Relaxed point defects in HfTa2N (P4/nmm)

Each is one defect in a periodic cell, named by the atoms that it adds and removes. Nearby atoms may have rearranged, and its site needn't be the most stable one. Unless it was free, the lattice is the bulk crystal's, which may come from another functional.

One Hf vacancy (Hf15N16Ta32), relaxed in r2SCAN:
63
Lattice="6.5792 6.5792 0 -6.5792 6.5792 0 0 0 11.1681" pbc="T T T"
N -0.883 2.528 1.077
N 2.528 2.528 1.077
Hf -2.467 4.112 1.124
Hf 0.822 4.06 1.117
Hf 4.112 4.112 1.124
N -4.051 5.696 1.077
N 5.696 5.696 1.077
N -0.824 5.755 1.066
N 2.469 5.755 1.066
Hf -2.519 7.402 1.117
Hf 0.822 7.402 1.121
Hf 4.164 7.402 1.117
N -0.824 9.048 1.066
N 2.469 9.048 1.066
Hf 0.822 10.743 1.117
Ta -0.726 2.371 3.125
Ta 2.371 2.371 3.125
Ta -4.209 5.853 3.125
Ta 5.853 5.853 3.125
Ta -0.817 5.762 3.19
Ta 2.462 5.762 3.19
Ta -0.817 9.041 3.19
Ta 2.462 9.041 3.19
Ta -2.467 4.112 4.719
Ta 0.822 4.092 4.747
Ta 4.112 4.112 4.719
Ta -2.487 7.402 4.747
Ta 0.822 7.402 4.736
Ta 4.132 7.402 4.747
Ta 0.822 10.711 4.747
Ta 0.822 0.822 4.931
Ta -0.85 2.495 6.435
Ta 2.495 2.495 6.435
Ta -4.084 5.729 6.435
Ta 5.729 5.729 6.435
Ta -0.821 5.758 6.384
Ta 2.466 5.758 6.384
Ta -0.821 9.045 6.384
Ta 2.466 9.045 6.384
Ta 0.822 0.822 7.921
Ta -2.467 4.112 7.994
Ta 0.822 4.11 7.986
Ta 4.112 4.112 7.994
Ta -2.469 7.402 7.986
Ta 0.822 7.402 7.996
Ta 4.114 7.402 7.986
Ta 0.822 10.693 7.986
N 0.822 0.822 10.035
Hf -0.781 2.426 10.09
Hf 2.426 2.426 10.09
N -2.467 4.112 10.122
N 0.822 4.092 10.116
N 4.112 4.112 10.122
Hf -0.836 5.743 10.058
Hf 2.481 5.743 10.058
Hf -4.153 5.798 10.09
Hf 5.798 5.798 10.09
N -2.487 7.402 10.116
N 0.822 7.402 10.117
N 4.132 7.402 10.116
Hf -0.836 9.06 10.058
Hf 2.481 9.06 10.058
N 0.822 10.711 10.116

One Ta vacancy (Hf16N16Ta31), relaxed in r2SCAN:
63
Lattice="6.5792 6.5792 0 -6.5792 6.5792 0 0 0 11.1681" pbc="T T T"
N -0.816 2.461 1.012
N 2.461 2.461 1.012
N -4.118 5.763 1.012
N 5.763 5.763 1.012
Hf -2.467 4.112 1.135
Hf 0.822 4.075 1.132
Hf 4.112 4.112 1.135
N -0.825 5.754 1.058
N 2.47 5.754 1.058
Hf -2.505 7.402 1.132
Hf 0.822 7.402 1.146
Hf 4.149 7.402 1.132
N -0.825 9.049 1.058
N 2.47 9.049 1.058
Hf 0.822 10.729 1.132
Hf 0.822 0.822 1.223
Ta -0.84 2.484 3.203
Ta 2.484 2.484 3.203
Ta -4.095 5.74 3.203
Ta -0.837 5.742 3.185
Ta 2.482 5.742 3.185
Ta 5.74 5.74 3.203
Ta -0.837 9.061 3.185
Ta 2.482 9.061 3.185
Ta 0.822 0.822 4.638
Ta 0.822 7.402 4.721
Ta -2.467 4.112 4.786
Ta 0.822 4.106 4.786
Ta 4.112 4.112 4.786
Ta -2.473 7.402 4.786
Ta 4.118 7.402 4.786
Ta 0.822 10.697 4.786
Ta -0.834 5.746 6.375
Ta 2.478 5.746 6.375
Ta -0.834 9.058 6.375
Ta 2.478 9.058 6.375
Ta -0.753 2.398 6.48
Ta 2.398 2.398 6.48
Ta -4.181 5.826 6.48
Ta 5.826 5.826 6.48
Ta -2.467 4.112 7.973
Ta 4.112 4.112 7.973
Ta 0.822 4.208 7.979
Ta -2.371 7.402 7.979
Ta 0.822 7.402 8.003
Ta 4.016 7.402 7.979
Ta 0.822 10.595 7.979
Hf -0.751 2.396 10.016
Hf 2.396 2.396 10.016
Hf -4.183 5.828 10.016
Hf 5.828 5.828 10.016
N -2.467 4.112 10.109
N 0.822 4.096 10.106
N 4.112 4.112 10.109
Hf -0.845 5.734 10.061
Hf 2.49 5.734 10.061
N -2.483 7.402 10.106
N 0.822 7.402 10.113
N 4.128 7.402 10.106
Hf -0.845 9.069 10.061
Hf 2.49 9.069 10.061
N 0.822 10.707 10.106
N 0.822 0.822 10.168
